Relaxed structures from a DFT study of a single Cu adatom on Co(0001) with Sn in a quarter of its top layer

They can include metastable forms and reference structures, such as a clean host or a free molecule. Learned potentials proposed many of the starting structures, and made any amorphous part.

A clean slab (Co60Sn4, net moment 107.2 μB), relaxed in r2SCAN+rVV10 with the first 32 atoms held:
64
Lattice="9.8556 0 0 4.9278 8.5352 0 0 0 21.5" pbc="T T F"
Co 0 0 2
Co 2.464 0 2
Co 4.928 0 2
Co 7.392 0 2
Co 1.232 2.134 2
Co 3.696 2.134 2
Co 6.16 2.134 2
Co 8.624 2.134 2
Co 2.464 4.268 2
Co 4.928 4.268 2
Co 7.392 4.268 2
Co 9.856 4.268 2
Co 3.696 6.401 2
Co 6.16 6.401 2
Co 8.624 6.401 2
Co 11.088 6.401 2
Co 2.464 1.423 4.003
Co 4.928 1.423 4.003
Co 7.392 1.423 4.003
Co 9.856 1.423 4.003
Co 3.696 3.556 4.003
Co 6.16 3.556 4.003
Co 8.624 3.556 4.003
Co 11.088 3.556 4.003
Co 4.928 5.69 4.003
Co 7.392 5.69 4.003
Co 9.856 5.69 4.003
Co 12.319 5.69 4.003
Co 6.16 7.824 4.003
Co 8.624 7.824 4.003
Co 11.088 7.824 4.003
Co 13.551 7.824 4.003
Co 0 0 6.005
Co 2.464 0.026 6.045
Co 4.928 0 6.005
Co 7.392 0.026 6.045
Co 1.254 2.121 6.045
Co 3.674 2.121 6.045
Co 6.182 2.121 6.045
Co 8.601 2.121 6.045
Co 2.464 4.268 6.005
Co 4.928 4.293 6.045
Co 7.392 4.268 6.005
Co 9.856 4.293 6.045
Co 3.718 6.388 6.045
Co 6.138 6.388 6.045
Co 8.646 6.388 6.045
Co 11.065 6.388 6.045
Co 4.928 1.419 7.95
Co 9.856 1.419 7.95
Co 3.693 3.558 7.95
Co 6.163 3.558 7.95
Co 8.621 3.558 7.95
Co 11.091 3.558 7.95
Co 7.392 5.687 7.95
Co 12.32 5.687 7.95
Co 6.157 7.826 7.95
Co 8.627 7.826 7.95
Co 11.085 7.826 7.95
Co 13.554 7.826 7.95
Sn 2.464 1.423 8.891
Sn 7.392 1.423 8.891
Sn 4.928 5.69 8.891
Sn 9.856 5.69 8.891

A clean slab (Co60Sn4, net moment 102.5 μB), relaxed in RPBE with the first 32 atoms held:
64
Lattice="10.0624 0 0 5.0312 8.7143 0 0 0 21.9511" pbc="T T F"
Co 0 0 2.042
Co 2.516 0 2.042
Co 5.031 0 2.042
Co 7.547 0 2.042
Co 1.258 2.179 2.042
Co 3.773 2.179 2.042
Co 6.289 2.179 2.042
Co 8.805 2.179 2.042
Co 2.516 4.357 2.042
Co 5.031 4.357 2.042
Co 7.547 4.357 2.042
Co 10.062 4.357 2.042
Co 3.773 6.536 2.042
Co 6.289 6.536 2.042
Co 8.805 6.536 2.042
Co 11.32 6.536 2.042
Co 2.516 1.452 4.087
Co 5.031 1.452 4.087
Co 7.547 1.452 4.087
Co 10.062 1.452 4.087
Co 3.773 3.631 4.087
Co 6.289 3.631 4.087
Co 8.805 3.631 4.087
Co 11.32 3.631 4.087
Co 5.031 5.809 4.087
Co 7.547 5.809 4.087
Co 10.062 5.809 4.087
Co 12.578 5.809 4.087
Co 6.289 7.988 4.087
Co 8.805 7.988 4.087
Co 11.32 7.988 4.087
Co 13.836 7.988 4.087
Co 0 0 6.131
Co 2.516 0.018 6.149
Co 5.031 0 6.131
Co 7.547 0.018 6.149
Co 1.274 2.169 6.149
Co 3.758 2.169 6.149
Co 6.305 2.169 6.149
Co 8.789 2.169 6.149
Co 2.516 4.357 6.131
Co 5.031 4.375 6.149
Co 7.547 4.357 6.131
Co 10.062 4.375 6.149
Co 3.789 6.526 6.149
Co 6.273 6.526 6.149
Co 8.82 6.526 6.149
Co 11.304 6.526 6.149
Co 5.031 1.449 8.104
Co 10.062 1.449 8.104
Co 3.771 3.632 8.104
Co 6.292 3.632 8.104
Co 8.802 3.632 8.104
Co 11.323 3.632 8.104
Co 7.547 5.807 8.104
Co 12.578 5.807 8.104
Co 6.287 7.989 8.104
Co 8.807 7.989 8.104
Co 11.318 7.989 8.104
Co 13.838 7.989 8.104
Sn 2.516 1.452 8.982
Sn 7.547 1.452 8.982
Sn 5.031 5.809 8.982
Sn 10.062 5.809 8.982
